Relaxed structures: Cmcm SnSe(010) on Pm-3m Ca3BiN(100)

5 cells of SnSe(010) on 4 of Ca3BiN(100), with [201] along [001]; the film is strained by +3.2% and +2.5% in the plane and −0.9% along its normal. The learned potential PET-MAD placed the film on the substrate, for up to three pairs of terminations. DFT then relaxed up to 6 Å on each side of the interface, with the rest of the substrate held and the rest of the film rigid, and the same atoms of each slab alone.

The interface (20 Bi, 60 Ca, 20 N, 40 Se and 40 Sn atoms), relaxed in r2SCAN+rVV10:
180
Lattice="0 9.7538 0 -9.7538 0 0 0 0 60.48" pbc="T T F"
Ca -2.958 4.874 6.69
Ca -2.958 9.751 6.69
N -2.409 2.435 6.756
Ca -0.311 2.439 6.762
N -2.409 7.312 6.756
Ca -0.311 7.316 6.762
Bi -9.688 -0.001 8.933
Bi -9.688 4.876 8.933
Ca -2.73 2.436 9.054
Ca -2.73 7.313 9.054
Ca -7.141 2.438 9.198
Bi -4.941 4.874 9.244
Ca -7.141 7.315 9.198
Bi -4.941 9.751 9.244
Ca -0.027 2.438 11.443
Ca -0.027 7.315 11.443
Ca -7.326 0.001 11.539
Ca -2.431 0 11.499
N -7.326 2.437 11.5
Ca -7.326 4.878 11.539
Ca -2.431 4.877 11.499
N -7.326 7.314 11.5
Ca -4.856 2.437 11.609
N -2.426 2.437 11.558
Ca -4.856 7.314 11.609
N -2.426 7.314 11.558
Bi -4.877 0 13.957
Bi 0 0 13.957
Ca -7.315 2.438 13.957
Ca -2.438 2.438 13.957
Bi -4.877 4.877 13.957
Bi 0 4.877 13.957
Ca -7.315 7.315 13.957
Ca -2.438 7.315 13.957
Ca -7.315 0 16.395
Ca -2.438 0 16.395
N -7.315 2.438 16.395
Ca -4.877 2.438 16.395
N -2.438 2.438 16.395
Ca 0 2.438 16.395
Ca -7.315 4.877 16.395
Ca -2.438 4.877 16.395
N -7.315 7.315 16.395
Ca -4.877 7.315 16.395
N -2.438 7.315 16.395
Ca 0 7.315 16.395
Bi -4.877 0 18.833
Bi 0 0 18.833
Ca -7.315 2.438 18.833
Ca -2.438 2.438 18.833
Bi -4.877 4.877 18.833
Bi 0 4.877 18.833
Ca -7.315 7.315 18.833
Ca -2.438 7.315 18.833
Ca -7.315 0 21.272
Ca -2.438 0 21.272
N -7.315 2.438 21.272
Ca -4.877 2.438 21.272
N -2.438 2.438 21.272
Ca 0 2.438 21.272
Ca -7.315 4.877 21.272
Ca -2.438 4.877 21.272
N -7.315 7.315 21.272
Ca -4.877 7.315 21.272
N -2.438 7.315 21.272
Ca 0 7.315 21.272
Bi -4.877 0 23.71
Bi 0 0 23.71
Ca -7.315 2.438 23.71
Ca -2.438 2.438 23.71
Bi -4.877 4.877 23.71
Bi 0 4.877 23.71
Ca -7.315 7.315 23.71
Ca -2.438 7.315 23.71
Ca -9.74 2.428 26.072
N -7.3 2.438 26.145
Ca -7.315 4.88 26.128
Ca -2.457 4.883 26.136
N -7.319 7.312 26.129
Ca -0.005 7.324 26.075
Ca -2.445 9.749 26.146
Ca -4.885 2.428 26.205
N -2.448 2.433 26.164
Ca -4.903 7.328 26.243
N -2.452 7.322 26.194
Ca -7.317 9.742 26.176
Bi -0.079 4.851 28.381
Bi -0.03 0.024 28.452
Ca -2.259 2.418 28.463
Ca -7.449 2.456 28.532
Ca -2.296 7.338 28.534
Bi -4.856 4.886 28.621
Ca -7.597 7.248 28.561
Bi -4.825 0.009 28.767
Ca -7.577 0.034 30.822
Ca -4.948 2.651 30.938
N -7.489 7.406 30.86
Ca -8.214 4.569 31.032
N -7.176 2.455 31.05
Ca -5.301 6.958 31.099
Sn -8.678 7.126 32.526
Sn -1.35 0.925 33.227
Sn -7.323 2.51 33.19
Sn -3.193 4.768 33.242
Se -2.622 7.465 33.178
Se -0.494 3.599 33.298
Se -6.322 5.415 33.383
Se -4.329 1.615 33.594
Sn -5.224 8.815 33.551
Se -8.311 9.587 33.618
Se -1.43 0.636 35.909
Se -3.341 4.597 35.892
Se -9.276 6.521 35.986
Sn -2.369 7.726 35.976
Sn -0.428 3.986 36.099
Sn -6.605 5.816 36.123
Se -5.335 8.444 36.106
Sn -4.575 2.09 36.382
Se -7.301 2.659 36.391
Sn -8.418 0.129 36.462
Sn -6.197 0.504 39.208
Sn -2.295 2.455 39.208
Sn -8.148 4.406 39.208
Sn -4.246 6.357 39.208
Sn -0.344 8.307 39.208
Se -9.122 1.481 39.396
Se -5.221 3.432 39.396
Se -1.319 5.383 39.396
Se -7.171 7.334 39.396
Se -3.27 9.284 39.396
Se -6.195 0.507 41.89
Se -2.294 2.457 41.89
Se -8.146 4.408 41.89
Se -4.245 6.359 41.89
Se -0.343 8.31 41.89
Sn -9.12 1.481 42.079
Sn -5.218 3.432 42.079
Sn -1.317 5.383 42.079
Sn -7.169 7.333 42.079
Sn -3.268 9.284 42.079
Sn -1.32 0.504 45.023
Sn -7.172 2.455 45.023
Sn -3.271 4.406 45.023
Sn -9.123 6.357 45.023
Sn -5.221 8.307 45.023
Se -4.245 1.481 45.211
Se -0.344 3.432 45.211
Se -6.196 5.383 45.211
Se -2.294 7.334 45.211
Se -8.147 9.284 45.211
Se -1.318 0.507 47.705
Se -7.171 2.457 47.705
Se -3.269 4.408 47.705
Se -9.121 6.359 47.705
Se -5.22 8.31 47.705
Sn -4.243 1.481 47.894
Sn -0.342 3.432 47.894
Sn -6.194 5.383 47.894
Sn -2.292 7.333 47.894
Sn -8.145 9.284 47.894
Sn -6.306 0.456 50.901
Sn -2.405 2.407 50.901
Sn -8.257 4.358 50.901
Sn -4.356 6.309 50.901
Sn -0.454 8.259 50.901
Se -8.925 1.583 51.131
Se -5.024 3.534 51.131
Se -1.122 5.485 51.131
Se -6.974 7.436 51.131
Se -3.073 9.386 51.131
Se -6.003 0.616 53.577
Se -2.101 2.567 53.577
Se -7.954 4.518 53.577
Se -4.052 6.468 53.577
Se -0.151 8.419 53.577
Sn -9.219 1.42 53.814
Sn -5.318 3.371 53.814
Sn -1.416 5.322 53.814
Sn -7.268 7.273 53.814
Sn -3.367 9.223 53.814

The strained slab of Cmcm SnSe(010) alone (40 Se and 40 Sn atoms), relaxed in r2SCAN+rVV10:
80
Lattice="0 9.7538 0 -9.7538 0 0 0 0 33.6" pbc="T T F"
Sn -1.473 0.759 6.581
Sn -7.325 2.71 6.583
Sn -3.424 4.662 6.582
Sn -9.275 6.612 6.582
Sn -5.374 8.564 6.582
Se -4.245 1.433 6.785
Se -0.344 3.382 6.785
Se -6.197 5.333 6.786
Se -2.294 7.285 6.786
Se -8.146 9.235 6.785
Se -1.32 0.459 9.256
Se -7.172 2.41 9.258
Se -3.271 4.361 9.257
Se -9.122 6.312 9.257
Se -5.221 8.263 9.257
Sn -4.404 1.75 9.47
Sn -0.502 3.701 9.47
Sn -6.354 5.652 9.471
Sn -2.454 7.603 9.471
Sn -8.305 9.553 9.47
Sn -6.108 0.356 12.447
Sn -2.207 2.307 12.447
Sn -8.059 4.258 12.447
Sn -4.158 6.208 12.447
Sn -0.256 8.159 12.447
Se -9.034 1.333 12.635
Se -5.132 3.284 12.635
Se -1.23 5.235 12.635
Se -7.083 7.186 12.635
Se -3.181 9.136 12.635
Se -6.107 0.358 15.129
Se -2.205 2.309 15.129
Se -8.058 4.26 15.129
Se -4.156 6.211 15.129
Se -0.255 8.162 15.129
Sn -9.032 1.333 15.318
Sn -5.13 3.284 15.318
Sn -1.229 5.234 15.318
Sn -7.081 7.185 15.318
Sn -3.179 9.136 15.318
Sn -1.231 0.356 18.262
Sn -7.084 2.307 18.262
Sn -3.182 4.258 18.262
Sn -9.034 6.208 18.262
Sn -5.133 8.159 18.262
Se -4.157 1.333 18.45
Se -0.255 3.284 18.45
Se -6.107 5.235 18.45
Se -2.206 7.186 18.45
Se -8.058 9.136 18.45
Se -1.23 0.358 20.943
Se -7.082 2.309 20.943
Se -3.181 4.26 20.943
Se -9.033 6.211 20.943
Se -5.131 8.162 20.943
Sn -4.155 1.333 21.133
Sn -0.253 3.284 21.133
Sn -6.106 5.234 21.133
Sn -2.204 7.185 21.133
Sn -8.056 9.136 21.133
Sn -6.218 0.308 24.14
Sn -2.317 2.259 24.14
Sn -8.169 4.21 24.14
Sn -4.267 6.16 24.14
Sn -0.366 8.111 24.14
Se -8.837 1.435 24.369
Se -4.935 3.386 24.369
Se -1.034 5.337 24.369
Se -6.886 7.287 24.369
Se -2.984 9.238 24.369
Se -5.915 0.468 26.816
Se -2.013 2.419 26.816
Se -7.865 4.369 26.816
Se -3.964 6.32 26.816
Se -0.062 8.271 26.816
Sn -9.131 1.272 27.052
Sn -5.229 3.223 27.052
Sn -1.328 5.174 27.052
Sn -7.18 7.125 27.052
Sn -3.279 9.075 27.052

The interface (20 Bi, 60 Ca, 20 N, 40 Se and 40 Sn atoms), relaxed in r2SCAN+rVV10:
180
Lattice="0 9.7538 0 -9.7538 0 0 0 0 60.48" pbc="T T F"
Ca -2.229 2.439 6.585
Bi -0.25 4.872 6.553
Ca -2.229 7.316 6.585
Bi -0.25 9.749 6.553
Ca -7.418 0 8.684
Ca -9.584 2.435 8.724
Ca -7.418 4.877 8.684
Ca -9.584 7.312 8.724
N -2.609 2.434 8.858
N -2.609 7.311 8.858
Ca -2.311 4.875 9.019
Ca -2.311 9.752 9.019
N -7.249 2.434 9.058
N -7.249 7.311 9.058
Ca -4.941 2.437 9.202
Ca -4.941 7.313 9.202
Ca -7.392 2.436 11.38
Ca -2.379 2.436 11.385
Bi -4.867 4.875 11.392
Bi -0.002 4.875 11.425
Ca -7.392 7.313 11.38
Ca -2.379 7.313 11.385
Bi -4.867 9.752 11.392
Bi -0.002 9.752 11.425
Ca -7.315 0 13.821
Ca -2.438 0 13.821
N -7.315 2.438 13.821
Ca -4.877 2.438 13.821
N -2.438 2.438 13.821
Ca 0 2.438 13.821
Ca -7.315 4.877 13.821
Ca -2.438 4.877 13.821
N -7.315 7.315 13.821
Ca -4.877 7.315 13.821
N -2.438 7.315 13.821
Ca 0 7.315 13.821
Bi -4.877 0 16.26
Bi 0 0 16.26
Ca -7.315 2.438 16.26
Ca -2.438 2.438 16.26
Bi -4.877 4.877 16.26
Bi 0 4.877 16.26
Ca -7.315 7.315 16.26
Ca -2.438 7.315 16.26
Ca -7.315 0 18.698
Ca -2.438 0 18.698
N -7.315 2.438 18.698
Ca -4.877 2.438 18.698
N -2.438 2.438 18.698
Ca 0 2.438 18.698
Ca -7.315 4.877 18.698
Ca -2.438 4.877 18.698
N -7.315 7.315 18.698
Ca -4.877 7.315 18.698
N -2.438 7.315 18.698
Ca 0 7.315 18.698
Bi -4.877 0 21.137
Bi 0 0 21.137
Ca -7.315 2.438 21.137
Ca -2.438 2.438 21.137
Bi -4.877 4.877 21.137
Bi 0 4.877 21.137
Ca -7.315 7.315 21.137
Ca -2.438 7.315 21.137
Ca -7.315 0 23.575
Ca -2.438 0 23.575
N -7.315 2.438 23.575
Ca -4.877 2.438 23.575
N -2.438 2.438 23.575
Ca 0 2.438 23.575
Ca -7.315 4.877 23.575
Ca -2.438 4.877 23.575
N -7.315 7.315 23.575
Ca -4.877 7.315 23.575
N -2.438 7.315 23.575
Ca 0 7.315 23.575
Ca -7.274 2.432 26.01
Ca -2.474 2.44 25.99
Bi -9.729 4.873 26.043
Bi -4.883 4.874 25.982
Ca -7.272 7.315 26.009
Ca -2.478 7.307 25.99
Bi -9.728 9.749 26.043
Bi -4.886 9.75 25.985
N -2.35 2.428 28.276
Ca -0.043 2.426 28.305
N -2.35 7.31 28.276
Ca -0.046 7.315 28.299
Ca -7.199 4.871 28.381
Ca -7.194 9.745 28.406
N -7.454 2.434 28.594
Ca -4.692 2.426 28.577
Ca -2.478 4.867 28.581
N -7.46 7.304 28.609
Ca -4.688 7.306 28.591
Ca -2.502 9.747 28.56
Bi -4.94 4.855 30.596
Bi -4.998 9.729 30.637
Ca -7.014 2.454 30.95
Ca -7.019 7.246 30.974
Sn -3.393 0.84 33.198
Sn -1.352 6.823 33.416
Sn -9.243 3.087 33.457
Se -7.836 5.799 33.539
Se -0.041 0.146 33.578
Sn -5.085 5.023 33.608
Se -2.047 4.015 33.653
Sn -7.127 9.134 33.664
Se -5.911 1.927 33.76
Se -3.981 7.777 33.782
Se -8.847 2.972 36.079
Se -1.012 6.857 36.089
Se -3.053 0.971 36.164
Sn -0.377 0.278 36.31
Sn -8.038 6.133 36.298
Se -6.881 8.768 36.289
Sn -2.244 4.143 36.428
Sn -6.094 2.3 36.518
Se -4.93 4.826 36.514
Sn -4.109 8.136 36.504
Sn -7.856 0.85 39.4
Sn -3.955 2.801 39.4
Sn -0.053 4.752 39.4
Sn -5.906 6.702 39.4
Sn -2.004 8.653 39.4
Se -1.028 1.827 39.588
Se -6.88 3.778 39.588
Se -2.979 5.729 39.588
Se -8.831 7.679 39.588
Se -4.929 9.63 39.588
Se -7.855 0.852 42.081
Se -3.953 2.803 42.081
Se -0.052 4.754 42.081
Se -5.904 6.705 42.081
Se -2.003 8.655 42.081
Sn -1.026 1.827 42.27
Sn -6.878 3.777 42.27
Sn -2.977 5.728 42.27
Sn -8.829 7.679 42.27
Sn -4.928 9.63 42.27
Sn -2.98 0.85 45.214
Sn -8.832 2.801 45.214
Sn -4.93 4.752 45.214
Sn -1.029 6.702 45.214
Sn -6.881 8.653 45.214
Se -5.905 1.827 45.403
Se -2.003 3.778 45.403
Se -7.855 5.729 45.403
Se -3.954 7.679 45.403
Se -0.052 9.63 45.403
Se -2.978 0.852 47.896
Se -8.83 2.803 47.896
Se -4.929 4.754 47.896
Se -1.027 6.705 47.896
Se -6.88 8.655 47.896
Sn -5.903 1.827 48.085
Sn -2.001 3.777 48.085
Sn -7.854 5.728 48.085
Sn -3.952 7.679 48.085
Sn -0.051 9.63 48.085
Sn -7.966 0.802 51.093
Sn -4.065 2.753 51.093
Sn -0.163 4.704 51.093
Sn -6.016 6.654 51.093
Sn -2.114 8.605 51.093
Se -0.831 1.929 51.322
Se -6.683 3.88 51.322
Se -2.782 5.831 51.322
Se -8.634 7.781 51.322
Se -4.732 9.732 51.322
Se -7.663 0.962 53.769
Se -3.761 2.913 53.769
Se -9.614 4.863 53.769
Se -5.712 6.814 53.769
Se -1.81 8.765 53.769
Sn -1.125 1.766 54.005
Sn -6.977 3.717 54.005
Sn -3.076 5.668 54.005
Sn -8.928 7.618 54.005
Sn -5.027 9.569 54.005
